Relaxed structures: Fm-3m Au(111) on Cmc21 MoP2(021)

13 cells of Au(111) on 4 of MoP2(021), with [2-31] along [1-12]; the film is strained by +0.3% and −0.9% in the plane and +0.4% along its normal. The learned potential PET-MAD placed the film on the substrate, for up to three pairs of terminations. DFT then relaxed up to 6 Å on each side of the interface, with the rest of the substrate held and the rest of the film rigid, and the same atoms of each slab alone.

The interface (Au65Mo32P64), relaxed in r2SCAN+rVV10:
161
Lattice="-1.5778 7.4944 0 -12.6227 0 0 0 0 38.4" pbc="T T F"
P -11.041 5.939 6.566
P -7.886 5.939 6.566
P -4.73 5.939 6.566
P -1.574 5.939 6.566
P -11.039 3.781 6.682
P -7.883 3.781 6.682
P -4.727 3.781 6.682
P -1.572 3.781 6.682
P -11.042 0.736 7.87
P -7.886 0.736 7.87
P -4.731 0.736 7.87
P -1.575 0.736 7.87
Mo -12.618 2.584 8.139
Mo -9.462 2.584 8.139
Mo -6.306 2.584 8.139
Mo -3.151 2.584 8.139
Mo -12.621 5.807 8.546
Mo -9.465 5.807 8.546
Mo -6.309 5.807 8.546
Mo -3.153 5.807 8.546
P -11.041 4.059 9.357
P -7.885 4.059 9.357
P -4.729 4.059 9.357
P -1.574 4.059 9.357
P -11.045 6.856 10.129
P -7.89 6.856 10.129
P -4.734 6.856 10.129
P -1.578 6.856 10.129
P -12.624 1.502 10.376
P -9.469 1.502 10.376
P -6.313 1.502 10.376
P -3.157 1.502 10.376
P -11.045 4.001 11.492
P -7.889 4.001 11.492
P -4.733 4.001 11.492
P -1.578 4.001 11.492
Mo -12.623 5.903 11.824
Mo -9.467 5.903 11.824
Mo -6.311 5.903 11.824
Mo -3.156 5.903 11.824
Mo -11.045 1.629 12.294
Mo -7.889 1.629 12.294
Mo -4.734 1.629 12.294
Mo -1.578 1.629 12.294
P -11.045 7.372 13.064
P -7.889 7.372 13.064
P -4.733 7.372 13.064
P -1.578 7.372 13.064
P -12.623 2.694 13.894
P -9.467 2.694 13.894
P -6.311 2.694 13.894
P -3.156 2.694 13.894
P -12.623 4.837 14.09
P -9.467 4.837 14.09
P -6.311 4.837 14.09
P -3.156 4.837 14.09
P -11.046 7.323 15.222
P -7.898 7.327 15.221
P -4.735 7.326 15.217
P -1.569 7.325 15.221
Mo -4.735 1.741 15.537
Mo -1.573 1.738 15.539
Mo -11.043 1.738 15.555
Mo -7.894 1.739 15.551
Mo -11.044 4.941 16.015
Mo -7.897 4.949 16
Mo -4.737 4.947 15.991
Mo -1.574 4.942 16.005
P -12.625 3.195 16.82
P -9.467 3.197 16.837
P -6.319 3.209 16.781
P -3.161 3.196 16.785
P -12.608 6.019 17.606
P -9.476 6.032 17.601
P -6.325 6.045 17.557
P -3.149 6.025 17.57
P -4.728 0.696 17.833
P -1.575 0.672 17.794
P -11.045 0.674 17.862
P -7.899 0.683 17.869
P -3.189 3.136 18.948
P -12.585 3.136 19.009
P -9.46 3.146 19.021
P -6.328 3.179 18.964
Mo -4.74 5.074 19.143
Mo -1.591 5.043 19.198
Mo -11.042 5.074 19.222
Mo -7.885 5.091 19.183
Mo -12.674 0.718 19.677
Mo -6.297 0.843 19.703
Mo -3.1 0.759 19.68
Mo -9.472 0.752 19.76
P -6.296 6.624 20.289
P -3.19 6.451 20.399
P -12.665 6.569 20.387
P -9.39 6.605 20.43
Au -1.489 2.716 21.293
Au -6.387 3.283 21.564
Au -11.288 3.901 22.038
Au -3.715 4.451 21.98
Au -4.19 1.668 22.147
Au -8.988 2.181 22.092
Au -8.662 4.933 22.14
Au -11.683 1.219 22.265
Au -13.663 5.319 22.292
Au -1.722 0.144 22.442
Au -11.081 6.756 22.37
Au -6.778 0.474 22.455
Au -6.029 6.022 22.503
Au -3.014 2.98 24.457
Au -7.994 3.528 24.533
Au -5.71 1.855 24.619
Au -10.669 2.442 24.606
Au -10.333 5.253 24.624
Au -2.714 5.828 24.585
Au -12.713 7.007 24.633
Au -3.434 0.12 24.663
Au -8.454 0.673 24.685
Au -0.726 1.312 24.673
Au -13 4.104 24.668
Au -5.321 4.637 24.698
Au -7.701 6.401 24.718
Au -5.096 0.29 27.003
Au -10.072 0.867 27.003
Au -2.426 1.443 27.003
Au -7.402 2.02 27.003
Au -12.379 2.596 27.003
Au -4.732 3.173 27.003
Au -9.708 3.749 27.003
Au -2.062 4.326 27.003
Au -7.038 4.902 27.003
Au -12.014 5.479 27.003
Au -4.368 6.055 27.003
Au -9.344 6.632 27.003
Au -1.698 7.208 27.003
Au -6.758 0.486 29.386
Au -11.734 1.062 29.386
Au -4.088 1.639 29.386
Au -9.064 2.215 29.386
Au -1.417 2.792 29.386
Au -6.394 3.368 29.386
Au -11.37 3.945 29.386
Au -3.723 4.521 29.386
Au -8.7 5.098 29.386
Au -13.676 5.674 29.386
Au -6.03 6.251 29.386
Au -11.006 6.827 29.386
Au -3.359 7.404 29.386
Au -3.443 0.099 31.826
Au -8.419 0.676 31.826
Au -0.773 1.252 31.826
Au -5.749 1.829 31.826
Au -10.725 2.405 31.826
Au -3.079 2.982 31.826
Au -8.055 3.558 31.826
Au -13.031 4.135 31.826
Au -5.385 4.711 31.826
Au -10.361 5.288 31.826
Au -2.715 5.864 31.826
Au -7.691 6.441 31.826
Au -12.667 7.017 31.826

The strained slab of Fm-3m Au(111) alone (Au65), relaxed in r2SCAN+rVV10:
65
Lattice="-1.5778 7.4944 0 -12.6227 0 0 0 0 23.04" pbc="T T F"
Au -6.748 0.428 6.766
Au -11.724 1.005 6.766
Au -4.078 1.581 6.766
Au -9.054 2.158 6.766
Au -1.408 2.735 6.766
Au -6.384 3.311 6.766
Au -11.36 3.888 6.766
Au -3.714 4.464 6.766
Au -8.69 5.04 6.766
Au -13.666 5.617 6.766
Au -6.02 6.193 6.766
Au -10.996 6.77 6.766
Au -3.35 7.347 6.766
Au -3.427 0.039 9.168
Au -8.403 0.616 9.168
Au -0.757 1.192 9.168
Au -5.733 1.769 9.168
Au -10.71 2.345 9.168
Au -3.063 2.921 9.168
Au -8.039 3.498 9.168
Au -13.015 4.075 9.168
Au -5.369 4.651 9.168
Au -10.345 5.228 9.168
Au -2.699 5.804 9.168
Au -7.675 6.381 9.168
Au -12.651 6.957 9.168
Au -5.073 0.24 11.526
Au -10.049 0.816 11.526
Au -2.403 1.393 11.526
Au -7.379 1.969 11.526
Au -12.355 2.546 11.526
Au -4.709 3.122 11.526
Au -9.685 3.699 11.526
Au -2.038 4.275 11.526
Au -7.015 4.852 11.526
Au -11.991 5.428 11.526
Au -4.345 6.005 11.526
Au -9.321 6.581 11.526
Au -1.674 7.158 11.526
Au -6.734 0.435 13.908
Au -11.711 1.011 13.908
Au -4.064 1.588 13.908
Au -9.04 2.164 13.908
Au -1.394 2.741 13.908
Au -6.37 3.317 13.908
Au -11.346 3.894 13.908
Au -3.7 4.47 13.908
Au -8.676 5.047 13.908
Au -13.653 5.623 13.908
Au -6.006 6.2 13.908
Au -10.982 6.776 13.908
Au -3.336 7.353 13.908
Au -3.42 0.049 16.349
Au -8.396 0.625 16.349
Au -0.749 1.202 16.349
Au -5.726 1.778 16.349
Au -10.702 2.354 16.349
Au -3.055 2.931 16.349
Au -8.032 3.507 16.349
Au -13.008 4.084 16.349
Au -5.362 4.66 16.349
Au -10.338 5.237 16.349
Au -2.691 5.814 16.349
Au -7.668 6.39 16.349
Au -12.644 6.967 16.349
